Relaxed surfaces of P4Li24Zn7Ni (P3m1)

Miller indices refer to the conventional cell with roughly a = 8.4 Å, c = 7.8 Å. A slab's termination, or an adsorbate's site, needn't be the most stable one. Unless it was free, the lattice is the bulk crystal's, which may come from another functional.

A (0001) slab (48 Li, 2 Ni, 8 P and 14 Zn atoms), relaxed in PBEsol with the first 35 atoms held:
72
Lattice="8.4137 0 0 -4.2069 7.2865 0 0 0 29.9186" pbc="T T F"
Li 0 2.449 11.822
Li 4.207 2.429 11.792
Li -2.086 6.062 11.822
Li 2.086 6.062 11.822
Li 0 4.858 12.441
Li 2.104 1.215 12.492
Li 6.31 1.215 12.492
Li 4.207 4.857 12.492
P 0 0 13.422
P 4.207 0.007 13.4
P 2.109 3.64 13.4
P 6.305 3.64 13.4
Li 0 2.44 14.311
Li 4.207 2.429 14.283
Li -2.094 6.067 14.311
Li 2.094 6.067 14.311
Li 2.111 1.219 14.959
Li 6.303 1.219 14.959
Li 4.207 4.849 14.959
Li 0 4.858 15.018
Li 0 0 16.046
Li -2.1 3.645 16.014
Li 2.1 3.645 16.014
Li 0 7.283 16.014
Zn 4.207 2.429 17.075
Zn 0 2.522 17.121
Zn -2.023 6.025 17.121
Zn 2.023 6.025 17.121
Zn 2.093 1.209 17.624
Zn 6.32 1.209 17.624
Ni 0 4.858 17.569
Zn 4.207 4.869 17.624
Li -2.062 3.667 18.704
Li 2.062 3.667 18.704
Li 0 7.239 18.704
Li 2.037 1.176 7.251
Li -0.063 4.822 7.325
Li 6.063 3.5 8.053
Li 3.949 7.138 8.117
Li 4.456 0.124 8.163
Li 2.335 3.797 8.163
Zn 0.037 2.54 9.066
Zn -1.988 6.048 9.066
Zn 4.158 2.4 9.272
Zn 1.994 6.009 9.337
Zn 6.349 1.24 9.663
Ni -0.022 4.845 9.684
Zn 4.249 4.878 9.663
Zn 2.055 1.187 9.762
Li -2.057 3.67 10.749
Li 2.062 3.66 10.8
Li -0.006 7.242 10.8
Li 4.198 7.281 10.803
Li 4.171 7.266 18.693
Li 3.566 2.059 19.799
Li 2.173 6.112 19.815
Li 0.36 2.15 19.967
Li -2.165 6.523 19.967
Li 6.196 1.414 20.241
Li 4.323 4.659 20.241
Li -0.054 4.827 20.327
P 4.27 0.083 21.319
P 2.207 3.656 21.319
P 4.091 7.22 21.359
P -2.098 3.646 21.604
Li 1.999 1.154 21.793
Li 4.238 2.447 22.165
Li 1.842 5.921 22.19
Li 0.127 3.136 22.438
Li -1.428 5.828 22.438
Li 6.542 1.228 22.527
Li 4.334 5.052 22.527

A (0001) slab (48 Li, 2 Ni, 8 P and 14 Zn atoms), relaxed in PBEsol with the first 32 atoms held:
72
Lattice="8.4137 0 0 -4.2069 7.2865 0 0 0 28.9232" pbc="T T F"
Li 2.104 1.215 11.438
Li 6.31 1.215 11.438
Li 0 4.858 11.387
Li 4.207 4.857 11.438
P 4.207 0.007 12.346
P 2.109 3.64 12.346
P 6.305 3.64 12.346
P 0 0 12.368
Li 4.207 2.429 13.228
Li 0 2.44 13.257
Li -2.094 6.067 13.257
Li 2.094 6.067 13.257
Li 2.111 1.219 13.905
Li 6.303 1.219 13.905
Li 4.207 4.849 13.905
Li 0 4.858 13.964
Li 0 0 14.992
Li -2.1 3.645 14.959
Li 2.1 3.645 14.959
Li 0 7.283 14.959
Zn 4.207 2.429 16.021
Zn 0 2.522 16.067
Zn -2.023 6.025 16.067
Zn 2.023 6.025 16.067
Ni 0 4.858 16.515
Zn 2.093 1.209 16.57
Zn 6.32 1.209 16.57
Zn 4.207 4.869 16.57
Li -2.062 3.667 17.65
Li 2.062 3.667 17.65
Li 0 7.239 17.65
Li 0 0 17.693
Li 0 0 6.945
Li -2.021 3.691 6.894
Li 2.021 3.691 6.894
Li 0 7.192 6.894
Zn 4.207 2.429 8.066
Zn 0 2.529 8.206
Zn -2.016 6.022 8.206
Zn 2.016 6.022 8.206
Zn 2.094 1.209 8.533
Zn 6.32 1.209 8.533
Zn 4.207 4.869 8.533
Ni 0 4.858 8.637
Li 0 0 9.728
Li -2.072 3.661 9.684
Li 2.072 3.661 9.684
Li 0 7.251 9.684
Li 4.207 2.429 10.735
Li 0 2.473 10.794
Li -2.065 6.05 10.794
Li 2.065 6.05 10.794
Li 0 2.436 18.529
Li 4.207 2.429 18.484
Li -2.098 6.069 18.529
Li 2.098 6.069 18.529
Li 0 4.858 19.355
Li 2.107 1.216 19.466
Li 6.307 1.216 19.466
Li 4.207 4.854 19.466
P 0 0 20.505
P -2.102 3.644 20.502
P 2.102 3.644 20.502
P 0 7.284 20.502
Li 0 2.424 21.005
Li 4.207 2.429 20.968
Li -2.108 6.075 21.005
Li 2.108 6.075 21.005
Li 0 4.858 21.892
Li 2.12 1.224 21.983
Li 6.294 1.224 21.983
Li 4.207 4.839 21.983

A (02-21) slab (96 Li, 4 Ni, 16 P and 28 Zn atoms), relaxed in PBEsol with the first 56 atoms held:
144
Lattice="8.4137 0 0 -4.2069 17.4525 0 0 0 27.1213" pbc="T T F"
Li 0 7.015 11.191
Li 4.207 6.993 11.169
Li -2.113 15.748 11.176
Li 2.113 15.748 11.176
Ni 0 1.76 11.438
Zn 4.207 1.806 11.471
Zn -2.093 10.539 11.455
Zn 2.093 10.539 11.455
P 2.109 5.686 11.901
P 6.305 5.686 11.901
P 0 14.431 11.913
P 4.207 14.408 11.91
Zn 2.023 0.866 12.312
Zn 6.391 0.866 12.312
Zn 4.207 9.531 12.335
Zn 0 9.534 12.439
Li 0 4.306 12.607
Li 4.207 4.353 12.628
Li -2.104 13.079 12.629
Li 2.104 13.079 12.629
Li 2.1 8.059 12.997
Li 6.313 8.059 12.997
Li 0 16.815 13.009
Li 4.207 16.787 12.992
Li 2.086 3.241 13.443
Li 6.327 3.241 13.443
Li 4.207 11.935 13.44
Li 0 11.954 13.47
Li 0 6.648 13.683
Li 4.207 6.598 13.651
Li -2.111 15.319 13.663
Li 2.111 15.319 13.663
Li 0 1.798 14.075
Li 4.207 1.817 14.137
Li -2.062 10.494 14.14
Li 2.062 10.494 14.14
Li 2.094 5.5 14.487
Li 6.32 5.5 14.487
Li 0 14.22 14.501
Li 4.207 14.199 14.48
Ni 0 8.965 14.748
Zn 2.113 0.292 14.766
Zn 6.3 0.292 14.766
Zn 4.207 9.011 14.782
P 0 4.161 15.221
P 4.207 4.183 15.224
P -2.109 12.891 15.212
P 2.109 12.891 15.212
Zn 2.023 8.071 15.622
Zn 6.391 8.071 15.622
Zn 4.207 16.736 15.646
Zn 0 16.739 15.749
Li 2.103 2.832 15.94
Li 6.311 2.832 15.94
Li 0 11.511 15.918
Li 4.207 11.558 15.939
Li 4.207 10.77 6.832
Li 0 9.595 7.344
Li 4.207 15.786 7.35
Li 1.693 0.79 7.417
Li 6.721 0.79 7.417
Li 0 5.042 7.427
Li 4.207 4.96 7.443
Li -2.259 13.569 7.465
Li 2.259 13.569 7.465
Li 2.283 8.146 7.716
Li 6.131 8.146 7.716
Li 0 16.99 7.737
Zn 2.075 3.342 8.272
Zn 6.338 3.342 8.272
Zn 0 12.057 8.297
P 0 7.307 8.629
Ni 4.207 12.221 8.568
P -2.111 15.95 8.622
P 2.111 15.95 8.622
Zn 4.207 2.228 8.808
P 4.207 7.114 8.751
Zn -2.173 11.042 8.851
Zn 2.173 11.042 8.851
Li 0 14.618 8.974
Zn 0 2.279 9.099
Li 2.092 5.891 9.148
Li 6.322 5.891 9.148
Li 4.207 14.586 9.441
Li 4.207 9.537 9.552
Li 2.208 0.847 9.802
Li 6.206 0.847 9.802
Li 0 9.573 9.807
Li 4.207 17.042 9.9
Li 0 4.8 10.118
Li 4.207 4.751 10.089
Li -2.075 13.486 10.091
Li 2.075 13.486 10.091
Li 2.116 8.078 10.275
Li 6.298 8.078 10.275
Li 0 16.715 10.289
Li 2.045 3.319 10.885
Li 6.368 3.319 10.885
Li 4.207 12.044 10.907
Li 0 12.079 10.896
Li 0 6.543 16.239
Li -2.088 15.232 16.244
Li 2.088 15.232 16.244
Li 4.207 6.556 16.266
Li 0 1.801 16.775
Li -2.09 10.447 16.898
Li 2.09 10.447 16.898
Li 2.027 5.065 17.041
Li 6.387 5.065 17.041
Li 0 13.799 16.985
Li 4.207 13.807 16.962
Li 2 0.25 17.329
Li 6.414 0.25 17.329
Li 0 9.007 17.272
Li 4.207 1.436 17.412
Li 4.207 9.029 17.365
Li 4.207 3.919 17.658
Li -2.098 12.723 17.886
Li 2.098 12.723 17.886
Li 0 3.881 18.096
Ni 0 16.164 18.059
Zn 4.207 16.234 18.238
Zn 2.129 7.582 18.251
Zn 6.285 7.582 18.251
P 2.117 2.599 18.504
P 6.297 2.599 18.504
P 0 11.339 18.469
P 4.207 11.366 18.455
Zn 0 6.458 18.813
Zn -2.004 15.272 18.81
Zn 2.004 15.272 18.81
Zn 4.207 6.337 18.884
Li 0 1.493 19.362
Li -2.122 10.671 19.479
Li 2.122 10.671 19.479
Li 4.207 13.65 19.636
Li 2.677 0.292 19.67
Li 5.737 0.292 19.67
Li 2.052 4.897 19.7
Li 6.361 4.897 19.7
Li 0 8.934 19.731
Li 0 13.643 19.653
Li 4.207 2.904 19.821
Li 4.207 8.803 19.828

A (10-10) slab (48 Li, 2 Ni, 8 P and 14 Zn atoms), relaxed in PBEsol with the first 30 atoms held:
72
Lattice="7.9293 0 0 0 8.4137 0 0 0 28.6527" pbc="T T F"
Li 1.618 0 11.907
Ni 4.169 0 11.907
Li 6.971 0 11.907
Li 1.56 4.207 11.916
Zn 4.224 4.207 11.896
Li 7.022 4.207 11.908
P 0.001 2.109 13.125
Li 2.614 2.1 13.12
Li 5.304 2.062 13.098
P 0.001 6.305 13.125
Li 2.614 6.313 13.12
Li 5.304 6.352 13.098
Zn 3.721 0 14.243
Li 0.911 0 14.325
Li 6.352 0 14.316
Li 0.883 4.207 14.336
Zn 3.676 4.207 14.336
Li 6.322 4.207 14.336
Li 1.56 2.111 15.546
Li 1.56 6.303 15.546
Zn 4.224 2.093 15.556
Li 7.022 2.104 15.55
Zn 4.224 6.32 15.556
Li 7.022 6.31 15.55
P 0.022 0 16.765
Li 2.647 0 16.765
Li 5.347 0 16.765
P 0.001 4.207 16.758
Li 2.614 4.207 16.769
Li 5.304 4.207 16.813
Li 4.226 4.207 6.726
Zn 3.724 0 7.21
Li 6.4 0 7.333
Li 1.596 1.619 7.927
Li 1.596 6.795 7.927
Li 6.916 2.559 8.199
Li 6.916 5.855 8.199
Zn 4.275 2.096 8.303
Zn 4.275 6.318 8.303
P 0.043 0 9.346
Li 2.542 4.207 9.258
Li 5.321 4.207 9.525
Li 2.67 0 9.615
Li 5.401 0 9.638
P 0.017 4.207 9.633
Li 1.021 2.116 10.553
Li 1.021 6.297 10.553
Li 6.486 2.121 10.691
Li 6.486 6.293 10.691
Zn 3.788 2.054 10.758
Zn 3.788 6.36 10.758
Li 0.973 2.123 17.959
Li 6.45 2.176 18.023
Li 6.45 6.238 18.023
Li 0.973 6.29 17.959
Zn 3.772 2.163 18.057
Zn 3.772 6.25 18.057
Ni 4.19 4.207 19.139
Li 1.294 0 19.176
Zn 4.072 0 19.203
Li 6.821 0 19.248
Li 1.539 4.207 19.275
Li 6.89 4.207 19.386
P 0.029 2.081 20.284
P 0.029 6.332 20.284
Li 2.493 1.958 20.49
Li 5.467 2.195 20.546
Li 5.467 6.218 20.546
Li 2.493 6.455 20.49
Zn 3.596 4.207 21.315
Li 0.062 0 21.579
Li 0.411 4.207 21.62

A (20-21) slab (96 Li, 4 Ni, 16 P and 28 Zn atoms), relaxed in PBEsol with the first 56 atoms held:
144
Lattice="8.4137 0 0 4.2069 17.4525 0 0 0 26.9841" pbc="T T F"
Zn 4.207 8.597 11.106
Zn 8.414 8.517 11.172
Zn 6.23 17.265 11.233
Zn 10.598 17.265 11.233
Li 2.096 6.089 11.388
Li 6.318 6.089 11.388
Li 8.414 14.81 11.399
Li 4.207 14.867 11.416
P 8.414 4.166 11.838
P 6.316 12.888 11.847
P 10.511 12.888 11.847
P 4.207 4.183 11.853
Li 2.086 2.218 12.298
Li 6.327 2.218 12.298
Li 8.414 10.921 12.276
Li 4.207 10.957 12.271
Zn 2.113 8.506 12.509
Zn 6.3 8.506 12.509
Ni 4.207 17.185 12.481
Zn 8.414 17.24 12.494
Li 8.414 6.537 12.939
Li 4.207 6.568 12.949
Li 6.307 15.265 12.934
Li 10.52 15.265 12.934
Li 2.094 4.482 13.333
Li 6.32 4.482 13.333
Li 4.207 13.215 13.318
Li 8.414 13.185 13.316
Li 4.207 2.324 13.673
Li 8.414 2.278 13.651
Li 6.311 11.051 13.672
Li 10.517 11.051 13.672
Li 2.062 0.267 14.037
Li 6.352 0.267 14.037
Li 4.207 9.022 14.077
Li 8.414 8.963 14.102
Zn 4.207 15.803 14.417
Zn 2.023 7.018 14.544
Zn 6.391 7.018 14.544
Zn 8.414 15.722 14.482
Li 4.207 4.563 14.71
Li 8.414 4.62 14.727
Li 6.318 13.294 14.698
Li 10.51 13.294 14.698
P 8.414 11.371 15.149
P 2.109 2.641 15.158
P 6.305 2.641 15.158
P 4.207 11.388 15.164
Li 4.207 0.674 15.587
Li 8.414 0.71 15.582
Li 6.327 9.423 15.608
Li 10.5 9.423 15.608
Ni 8.414 6.937 15.792
Zn 4.207 6.992 15.804
Zn 6.3 15.711 15.82
Zn 10.527 15.711 15.82
Li 2.092 0.8 6.475
Li 6.322 0.8 6.475
Li 8.414 9.465 6.613
Li 4.207 9.354 6.706
Li 2.099 3.515 7.392
Li 6.315 3.515 7.392
Li 4.207 12.182 7.511
Li 8.414 12.212 7.489
Li 4.207 6.479 7.631
Li 8.414 6.491 7.63
Li 6.308 15.288 7.656
Li 10.52 15.288 7.656
Zn 4.207 1.648 7.866
Zn 8.414 1.659 7.863
Zn 6.234 10.382 8.006
Zn 10.593 10.382 8.006
P 2.103 5.579 8.687
P 6.311 5.579 8.687
P 4.207 14.33 8.687
P 8.414 14.324 8.703
Li 4.207 4.07 8.977
Li 8.414 4.059 8.994
Li 6.299 12.822 9.027
Li 10.529 12.822 9.027
Zn 2.107 1.152 9.085
Zn 6.307 1.152 9.085
Zn 8.414 9.944 9.135
Ni 4.207 9.952 9.096
Li 2.157 7.994 9.22
Li 6.256 7.994 9.22
Li 4.207 16.726 9.268
Li 8.414 16.721 9.282
Li 8.414 6.141 10.083
Li 4.207 6.15 10.098
Li 6.297 14.885 10.116
Li 10.53 14.885 10.116
Li 4.207 12.479 10.343
Li 2.105 3.783 10.368
Li 6.309 3.783 10.368
Li 8.414 12.52 10.389
Li 8.414 1.746 10.736
Li 4.207 1.799 10.712
Li 6.273 10.526 10.712
Li 10.555 10.526 10.712
Li 2.103 5.015 16.295
Li 6.311 5.015 16.295
Li 8.414 13.719 16.285
Li 4.207 13.75 16.287
Li 4.207 2.99 16.637
Li 8.414 3.024 16.628
Li 6.246 11.741 16.662
Li 10.581 11.741 16.662
Li 2.111 0.669 16.901
Li 6.303 0.669 16.901
Li 8.414 9.223 16.91
Li 4.207 9.502 16.896
Li 2.089 7.541 17.696
Li 6.325 7.541 17.696
Li 4.207 16.288 17.697
Zn 8.414 5.713 17.829
Li 8.414 11.415 17.846
Li 8.414 16.213 17.831
Zn 4.207 5.631 17.928
Zn 6.321 14.313 17.913
Zn 10.506 14.313 17.913
Li 2.107 2.715 18.04
Li 6.307 2.715 18.04
P 4.207 1.188 18.334
P 8.414 1.23 18.307
P 6.3 9.925 18.328
P 10.528 9.925 18.328
Li 4.207 11.444 18.326
Ni 8.414 13.783 18.854
Zn 2.082 5.158 19.12
Zn 6.332 5.158 19.12
Zn 4.207 14.007 19.212
Li 4.207 8.804 19.279
Li 2.062 0.24 19.367
Li 6.351 0.24 19.367
Li 8.414 9.048 19.385
Li 4.207 3.273 19.594
Li 8.414 3.313 19.595
Li 6.566 12.04 19.555
Li 10.261 12.04 19.555
Li 6.737 14.734 20.417
Li 10.091 14.734 20.417
Li 4.207 5.967 20.539
Li 8.414 6.058 20.489
